Relaxed structures: Pm-3m LaMg(100) on I-4 Ni3P(110)

5 cells of LaMg(100) on 3 of Ni3P(110), with [02-1] along [1-13]; the film is strained by +3.3% and −0.2% in the plane and −2.5% along its normal. The learned potential PET-MAD placed the film on the substrate, for up to three pairs of terminations. DFT then relaxed up to 6 Å on each side of the interface, with the rest of the substrate held and the rest of the film rigid, and the same atoms of each slab alone.

The interface (15 La, 15 Mg, 72 Ni and 24 P atoms), relaxed in r2SCAN+rVV10:
126
Lattice="6.4754 6.2539 0 -6.4754 6.2539 0 0 0 35.84" pbc="T T F"
Ni 0.021 2.955 6.615
Ni -5.281 5.364 6.57
Ni -0.964 5.364 6.57
Ni 3.353 5.364 6.57
Ni -2.138 9.209 6.615
Ni 2.179 9.209 6.615
P -3.13 4.735 6.742
P 1.187 4.735 6.742
P -0.972 10.989 6.742
Ni -3.214 6.916 6.851
Ni 1.103 6.916 6.851
Ni 5.42 6.916 6.851
P 1.118 1.2 7.165
P -1.04 7.455 7.165
P 3.276 7.455 7.165
Ni -2.061 3.033 7.645
Ni 2.256 3.033 7.645
Ni 0.097 9.287 7.645
Ni -2.15 5.585 8.639
Ni 2.167 5.586 8.639
Ni 0.008 11.839 8.639
Ni -4.333 4.324 8.698
Ni -0.016 4.324 8.698
Ni 4.301 4.324 8.698
Ni -0.011 1.933 9.001
Ni -2.169 8.187 9.001
Ni 2.148 8.187 9.001
Ni -4.331 6.961 9.129
Ni -0.014 6.961 9.129
Ni 4.303 6.961 9.129
Ni -2.116 3.341 10.03
Ni 2.201 3.341 10.03
Ni 0.042 9.594 10.03
P -3.323 5.221 10.362
P 0.994 5.221 10.362
P 5.311 5.221 10.362
P 1.157 1.642 10.892
Ni -5.475 5.622 10.94
Ni -1.158 5.622 10.94
Ni 3.159 5.622 10.94
P -1.001 7.896 10.892
P 3.316 7.896 10.892
Ni -0.979 1.045 11.317
Ni -0.021 3.453 11.258
Ni -3.137 7.299 11.317
Ni 1.18 7.299 11.317
Ni -2.18 9.707 11.258
Ni 2.137 9.707 11.258
Ni -2.159 2.834 12.645
Ni 2.167 2.829 12.631
Ni -3.136 5.221 12.631
Ni 1.185 5.22 12.637
Ni -0.003 9.097 12.629
Ni -1.002 11.484 12.651
P -0.991 4.641 13.046
Ni -5.485 6.928 12.998
Ni -1.152 6.93 12.989
Ni 3.186 6.922 12.987
P 1.154 10.899 13.036
P 3.319 4.642 13.06
P 1.03 7.338 13.543
P -3.296 7.321 13.578
P 5.336 7.322 13.598
Ni 0.071 2.933 13.878
Ni -2.103 9.204 13.909
Ni 2.22 9.22 13.927
Ni -4.336 5.604 14.775
Ni 0.011 5.607 14.793
Ni 4.312 5.603 14.839
Ni -2.18 4.358 14.925
Ni 2.146 4.351 14.938
Ni -0.026 10.62 14.944
Ni -4.357 8.203 15.235
Ni -0.048 8.257 15.173
Ni 2.181 6.96 15.299
Ni 4.292 8.247 15.252
Ni 0.02 0.708 15.396
Ni -2.092 7.002 15.353
Ni 0.041 3.371 16.219
Ni -2.015 9.587 16.313
Ni 2.245 9.613 16.327
P -1.089 5.199 16.697
P 1.026 11.441 16.722
P 3.25 5.15 16.778
Ni -3.26 5.636 17.021
P 1.078 7.875 16.964
P -1 1.664 17.142
P -3.161 7.828 17.127
Ni 1.105 5.689 17.202
Ni 2.138 3.382 17.335
Ni 5.377 5.66 17.273
Ni 3.314 7.253 17.435
Ni -2.169 3.423 17.558
Ni -1.018 7.228 17.638
Ni -5.339 7.293 17.59
Ni 0.074 9.682 17.636
La 0.09 4.009 19.267
La -2.258 9.506 19.373
La -3.855 5.425 19.524
La 1.572 7.942 19.736
La 5.343 6.718 19.869
Mg -1.15 6.71 21.516
Mg 1.595 1.806 21.644
Mg -2.39 3.076 21.692
Mg 0.219 10.406 21.744
Mg 2.729 5.349 21.758
La 0.155 4.239 23.537
La -3.714 5.492 23.511
La 5.388 6.745 23.479
La 1.519 7.947 23.533
La -2.329 9.178 23.564
Mg 1.501 1.714 25.459
Mg -2.384 2.965 25.459
Mg 2.796 5.467 25.459
Mg -1.089 6.718 25.459
Mg 0.206 10.47 25.459
La 0.204 4.214 27.393
La -3.682 5.465 27.393
La 5.384 6.716 27.393
La 1.499 7.966 27.393
La -2.386 9.217 27.393
Mg 1.501 1.708 29.313
Mg -2.385 2.959 29.313
Mg 2.796 5.46 29.313
Mg -1.09 6.711 29.313
Mg 0.205 10.464 29.313

The strained slab of Pm-3m LaMg(100) alone (15 La and 15 Mg atoms), relaxed in r2SCAN+rVV10:
30
Lattice="6.4754 6.2539 0 -6.4754 6.2539 0 0 0 23.04" pbc="T T F"
La 0.251 4.187 6.766
La -3.634 5.438 6.766
La 5.432 6.689 6.766
La 1.547 7.939 6.766
La -2.339 9.19 6.766
Mg 1.547 1.685 8.569
Mg -2.338 2.936 8.569
Mg 2.842 5.437 8.569
Mg -1.043 6.688 8.569
Mg 0.252 10.44 8.569
La 0.252 4.186 10.43
La -3.633 5.437 10.43
La 5.432 6.688 10.43
La 1.547 7.939 10.43
La -2.338 9.189 10.43
Mg 1.547 1.686 12.372
Mg -2.338 2.937 12.372
Mg 2.843 5.438 12.372
Mg -1.043 6.689 12.372
Mg 0.252 10.441 12.372
La 0.25 4.185 14.305
La -3.635 5.436 14.305
La 5.431 6.687 14.305
La 1.545 7.938 14.305
La -2.34 9.188 14.305
Mg 1.547 1.679 16.226
Mg -2.338 2.93 16.226
Mg 2.842 5.432 16.226
Mg -1.043 6.683 16.226
Mg 0.252 10.435 16.226

The interface (15 La, 15 Mg, 72 Ni and 24 P atoms), relaxed in r2SCAN+rVV10:
126
Lattice="6.4754 6.2539 0 -6.4754 6.2539 0 0 0 34.56" pbc="T T F"
Ni 0.021 2.955 6.603
Ni -5.281 5.364 6.559
Ni -0.964 5.364 6.559
Ni 3.353 5.364 6.559
Ni -2.138 9.209 6.603
Ni 2.179 9.209 6.603
P -3.13 4.735 6.731
P 1.187 4.735 6.731
P -0.972 10.989 6.731
Ni -3.214 6.916 6.84
Ni 1.103 6.916 6.84
Ni 5.42 6.916 6.84
P 1.118 1.2 7.154
P -1.04 7.455 7.154
P 3.276 7.455 7.154
Ni -2.061 3.033 7.634
Ni 2.256 3.033 7.634
Ni 0.097 9.287 7.634
Ni -2.15 5.585 8.627
Ni 2.167 5.586 8.627
Ni 0.008 11.839 8.627
Ni -4.333 4.324 8.686
Ni -0.016 4.324 8.686
Ni 4.301 4.324 8.686
Ni -0.011 1.933 8.99
Ni -2.169 8.187 8.99
Ni 2.148 8.187 8.99
Ni -4.331 6.961 9.118
Ni -0.014 6.961 9.118
Ni 4.303 6.961 9.118
Ni -2.116 3.341 10.019
Ni 2.201 3.341 10.019
Ni 0.042 9.594 10.019
P -3.323 5.221 10.351
P 0.994 5.221 10.351
P 5.311 5.221 10.351
P 1.157 1.642 10.881
Ni -5.475 5.622 10.928
Ni -1.158 5.622 10.928
Ni 3.159 5.622 10.928
P -1.001 7.896 10.881
P 3.316 7.896 10.881
Ni -0.021 3.453 11.247
Ni -2.18 9.707 11.247
Ni 2.137 9.707 11.247
Ni -0.979 1.045 11.306
Ni -3.137 7.299 11.306
Ni 1.18 7.299 11.306
Ni -2.16 2.83 12.623
Ni 2.15 2.83 12.623
Ni -3.136 5.221 12.614
Ni 1.165 5.226 12.623
Ni -0.008 9.08 12.624
Ni -0.986 11.477 12.615
P -0.996 4.641 13.033
P 3.32 4.638 13.018
Ni -5.503 6.93 12.989
Ni -1.172 6.924 12.991
Ni 3.151 6.922 12.987
P 1.163 10.891 13.008
P -3.318 7.325 13.574
P 1.004 7.321 13.576
P 5.318 7.33 13.587
Ni 0.049 2.934 13.878
Ni -2.111 9.187 13.876
Ni 2.213 9.184 13.862
Ni -4.316 5.621 14.753
Ni 0 5.618 14.799
Ni 4.343 5.609 14.775
Ni -2.192 4.366 14.9
Ni 2.131 4.364 14.89
Ni -0.029 10.596 14.877
Ni -0.047 8.244 15.242
Ni -4.361 8.254 15.243
Ni 4.278 8.255 15.265
Ni -0.006 0.74 15.412
Ni -2.172 6.963 15.383
Ni 2.186 6.997 15.365
Ni 0.076 3.403 16.216
Ni -2.082 9.648 16.216
Ni 2.209 9.674 16.193
P 3.193 5.278 16.603
P 0.968 11.562 16.585
P -1.156 5.253 16.678
P -3.211 7.886 17.141
P 1.129 7.923 17.113
P -1.062 1.69 17.186
Ni -3.429 5.689 17.241
Ni 1.05 5.734 17.235
Ni 5.28 5.734 17.337
Ni -2.168 3.499 17.43
Ni 2.24 3.511 17.488
Ni -1.006 7.272 17.504
Ni 0.088 9.767 17.472
Ni 1.085 1.26 17.559
Ni 3.242 7.351 17.588
Mg 0.032 3.956 18.737
Mg -1.863 9.286 18.798
Mg 2.289 9.526 18.892
Mg 3.127 5.347 19.213
Mg -5.73 5.725 19.159
La -2.5 5.779 19.993
La 0.623 7.118 20.232
La -1.571 1.575 20.288
La 2.081 2.542 20.642
La -0.391 10.215 21.292
Mg -0.4 4.224 22.316
Mg 3.272 5.439 22.343
Mg 2.519 9.221 22.319
Mg -5.446 6.489 22.548
Mg -1.8 7.715 22.654
La 2.205 2.853 24.445
La -2.975 5.354 24.445
La 0.91 6.605 24.445
La 4.795 7.856 24.445
La -0.385 10.357 24.445
Mg -0.389 4.101 26.319
Mg 3.496 5.352 26.319
Mg -5.569 6.603 26.319
Mg -1.684 7.854 26.319
Mg 2.201 9.105 26.319
La 2.202 2.847 28.107
La -2.978 5.348 28.107
La 0.907 6.599 28.107
La 4.792 7.85 28.107
La -0.388 10.352 28.107

The strained slab of Pm-3m LaMg(100) alone (15 La and 15 Mg atoms), relaxed in r2SCAN+rVV10:
30
Lattice="6.4754 6.2539 0 -6.4754 6.2539 0 0 0 23.04" pbc="T T F"
Mg -0.371 4.133 6.663
Mg 3.539 5.362 6.669
Mg -5.588 6.613 6.668
Mg -1.65 7.927 6.67
Mg 2.166 9.158 6.668
La -1.689 1.64 8.666
La 2.208 2.878 8.668
La -2.967 5.396 8.662
La 0.925 6.632 8.668
La -0.381 10.395 8.69
Mg -0.382 4.137 10.645
Mg -5.561 6.642 10.649
Mg -1.675 7.885 10.649
Mg 2.212 9.142 10.649
Mg 3.502 5.389 10.651
La -1.676 1.636 12.579
La 2.21 2.887 12.579
La -2.971 5.389 12.579
La 0.914 6.639 12.579
La -0.381 10.392 12.579
Mg -0.384 4.136 14.452
Mg 3.501 5.386 14.452
Mg -5.565 6.637 14.452
Mg -1.68 7.888 14.452
Mg 2.206 9.139 14.452
La -1.679 1.63 16.24
La 2.207 2.881 16.24
La -2.974 5.383 16.24
La 0.912 6.634 16.24
La -0.384 10.386 16.24
